Relaxed point defects in HfSnPt (F-43m)

Each is one defect in a periodic cell, named by the atoms that it adds and removes. Nearby atoms may have rearranged, and its site needn't be the most stable one. Unless it was free, the lattice is the bulk crystal's, which may come from another functional.

Pt in place of one Sn atom (Hf36Pt37Sn35, charge -4), relaxed in r2SCAN+rVV10:
108
Lattice="0 -6.3232 12.6464 12.6464 0 6.3232 -6.3232 12.6464 0" pbc="T T T"
Pt 1.489 1.495 1.494
Pt -1.563 4.757 1.574
Sn -0.003 -0.009 3.147
Hf 3.161 0.205 3.163
Hf 0.204 3.167 3.16
Pt 3.171 3.162 3.162
Hf 3.161 6.115 3.157
Hf -3.149 6.335 3.158
Sn -0.01 6.338 3.178
Sn -3.169 9.547 3.163
Hf -0.002 9.48 3.155
Sn 0.002 12.63 3.177
Pt -1.551 1.582 4.748
Pt -1.609 7.934 4.747
Pt 4.748 7.874 4.74
Pt 1.599 11.031 4.739
Pt 1.571 -1.562 4.755
Pt 4.832 1.487 4.834
Pt 1.492 4.831 4.828
Hf 3.167 3.162 6.117
Sn -0.004 -3.154 6.327
Hf 0.015 0.014 6.319
Sn 3.176 -0.007 6.337
Sn 9.484 -0.015 6.318
Sn 6.337 3.143 6.327
Hf -3.14 3.171 6.315
Sn -0.004 3.18 6.336
Hf 9.49 3.168 6.321
Sn -3.173 6.337 6.333
Sn 3.147 6.322 6.332
Hf 6.317 6.307 6.309
Sn 9.484 6.319 6.322
Hf -3.172 9.501 6.343
Sn -0.006 9.483 6.336
Hf 3.167 9.457 6.318
Sn 6.317 9.462 6.315
Hf 6.36 -0.038 6.359
Hf -0.033 6.358 6.356
Pt 4.738 -1.6 7.939
Pt 1.574 1.578 7.891
Pt 7.94 1.584 7.923
Pt 4.756 4.749 7.885
Pt -1.597 4.754 7.927
Pt -4.753 7.911 7.917
Pt 1.577 7.913 7.931
Pt 7.91 7.908 7.905
Pt 4.735 11.038 7.9
Sn 3.162 3.166 9.42
Hf -0.012 -3.156 9.498
Hf 6.32 -3.164 9.513
Sn 0.002 0 9.485
Hf 3.156 0.003 9.489
Sn 6.335 0.003 9.484
Hf 9.514 0.004 9.488
Sn -3.159 3.157 9.488
Hf 0.006 3.16 9.483
Hf 6.345 3.172 9.469
Sn 9.551 3.17 9.486
Hf -3.169 6.332 9.507
Sn -0.009 6.328 9.506
Hf 3.167 6.314 9.481
Sn 6.325 6.324 9.476
Sn 3.167 9.476 9.491
Hf 6.332 9.488 9.49
Sn 3.15 -3.164 9.553
Pt 4.747 1.61 11.035
Pt -4.753 4.719 11.05
Pt 1.567 -1.572 11.085
Pt 7.932 -1.576 11.058
Pt -1.577 1.578 11.068
Pt 1.582 4.737 11.061
Pt 7.917 4.754 11.06
Pt -1.582 7.898 11.096
Pt 4.749 7.897 11.074
Sn -0.016 -3.178 12.637
Sn 6.331 -3.148 12.644
Sn 3.177 0.009 12.63
Hf 6.358 0.036 12.611
Sn 9.506 0.009 12.642
Hf 3.158 3.15 12.634
Sn -0.002 3.16 12.65
Sn 6.331 3.171 12.631
Sn -3.184 6.312 12.645
Sn 3.151 6.319 12.644
Hf 6.325 6.322 12.648
Hf 9.481 -3.166 12.656
Hf 0.012 -0.01 12.658
Hf -3.158 3.164 12.651
Hf -0.012 6.329 12.662
Hf 3.158 -3.159 12.855
Pt 4.831 -1.49 14.134
Pt 7.885 -4.754 14.22
Pt 11.061 -1.581 14.234
Pt 1.574 1.563 14.214
Pt 7.927 1.6 14.216
Pt 4.736 4.731 14.217
Pt -1.577 4.756 14.219
Hf 6.115 -3.163 15.809
Sn 9.419 -3.165 15.802
Sn 6.335 0.001 15.787
Hf 9.483 -0.004 15.811
Sn 3.162 3.093 15.797
Hf 6.314 3.142 15.801
Hf 3.145 6.305 15.798
Sn 6.307 6.312 15.798
Pt 11.037 -4.746 17.362
Pt 7.891 -1.573 17.393
Hf 6.289 6.29 18.936

Pt in place of one Sn atom (Hf36Pt37Sn35, charge -3, atomic moments summing to 0.7 μB), relaxed in r2SCAN+rVV10:
108
Lattice="0 -6.3232 12.6464 12.6464 0 6.3232 -6.3232 12.6464 0" pbc="T T T"
Pt 1.497 1.501 1.499
Pt -1.562 4.753 1.575
Sn -0.005 -0.012 3.146
Hf 3.165 0.186 3.149
Pt 3.097 3.167 3.147
Hf 0.175 3.152 3.173
Hf 3.18 6.146 3.179
Hf -3.148 6.333 3.157
Sn -0.007 6.336 3.171
Sn -3.165 9.541 3.159
Hf 0.001 9.479 3.154
Sn 0.009 12.631 3.161
Pt 1.579 -1.558 4.746
Pt -1.557 1.58 4.748
Pt -1.602 7.931 4.744
Pt 4.75 7.88 4.743
Pt 1.596 11.042 4.736
Pt 4.837 1.511 4.811
Pt 1.505 4.825 4.815
Hf 3.168 3.175 6.137
Sn 0.003 -3.152 6.322
Hf 0.017 0.014 6.317
Sn 3.17 0.002 6.326
Hf 6.35 -0.02 6.341
Sn 9.484 -0.011 6.317
Hf -3.142 3.169 6.316
Sn -0.004 3.179 6.334
Sn 6.342 3.159 6.327
Hf 9.496 3.167 6.321
Sn -3.169 6.335 6.329
Sn 3.149 6.328 6.335
Hf 6.323 6.313 6.312
Hf -0.028 6.355 6.348
Hf -3.166 9.501 6.334
Sn -0.002 9.488 6.33
Hf 3.166 9.465 6.317
Sn 6.322 9.467 6.316
Pt 4.741 -1.587 7.924
Pt 1.581 1.582 7.888
Pt 7.931 1.586 7.915
Pt 4.754 4.749 7.885
Pt -1.592 4.754 7.922
Pt -4.746 7.913 7.912
Pt 1.578 7.915 7.926
Pt 7.913 7.907 7.903
Pt 4.734 11.042 7.898
Sn 3.164 3.166 9.429
Hf -0.001 -3.156 9.495
Sn 3.157 -3.16 9.539
Hf 6.322 -3.16 9.503
Sn 0.01 0 9.483
Hf 3.161 0.004 9.489
Sn 6.335 0.004 9.483
Hf 9.508 0.005 9.485
Sn -3.155 3.158 9.485
Hf 0.01 3.161 9.482
Hf 6.34 3.17 9.474
Sn 9.54 3.17 9.483
Hf -3.163 6.331 9.5
Sn -0.004 6.328 9.501
Hf 3.169 6.318 9.482
Sn 6.327 6.324 9.476
Sn 3.167 9.479 9.49
Hf 6.334 9.489 9.486
Pt 4.747 1.6 11.045
Pt -4.748 4.722 11.048
Pt 1.579 -1.576 11.083
Pt 7.927 -1.574 11.058
Pt -1.571 1.578 11.066
Pt 1.587 4.738 11.062
Pt 7.916 4.751 11.059
Pt -1.577 7.899 11.09
Pt 4.752 7.9 11.071
Sn -0.009 -3.171 12.638
Sn 6.339 -3.153 12.639
Sn -3.157 -0.003 12.644
Sn 3.174 -0.001 12.64
Hf 6.35 0.024 12.625
Sn 9.504 0.007 12.642
Hf 3.163 3.149 12.639
Hf -3.154 3.162 12.648
Sn 0.003 3.159 12.649
Sn 6.332 3.168 12.635
Sn -3.18 6.308 12.638
Sn 3.158 6.32 12.643
Hf 6.329 6.324 12.647
Hf 9.489 -3.162 12.651
Hf 0.016 -0.01 12.656
Hf -0.004 6.328 12.655
Hf 3.179 -3.182 12.831
Pt 7.895 -4.747 14.221
Pt 11.069 -1.579 14.23
Pt 4.827 -1.515 14.163
Pt 1.582 1.563 14.219
Pt 7.925 1.596 14.218
Pt 4.74 4.734 14.219
Pt -1.576 4.758 14.217
Hf 6.182 -3.158 15.803
Sn 9.442 -3.162 15.8
Sn 6.344 0.005 15.795
Hf 9.492 -0.002 15.809
Sn 3.164 3.105 15.799
Hf 6.319 3.147 15.802
Hf 3.155 6.309 15.798
Sn 6.316 6.316 15.797
Pt 11.047 -4.745 17.365
Pt 7.901 -1.575 17.389
Hf 6.294 6.293 18.938
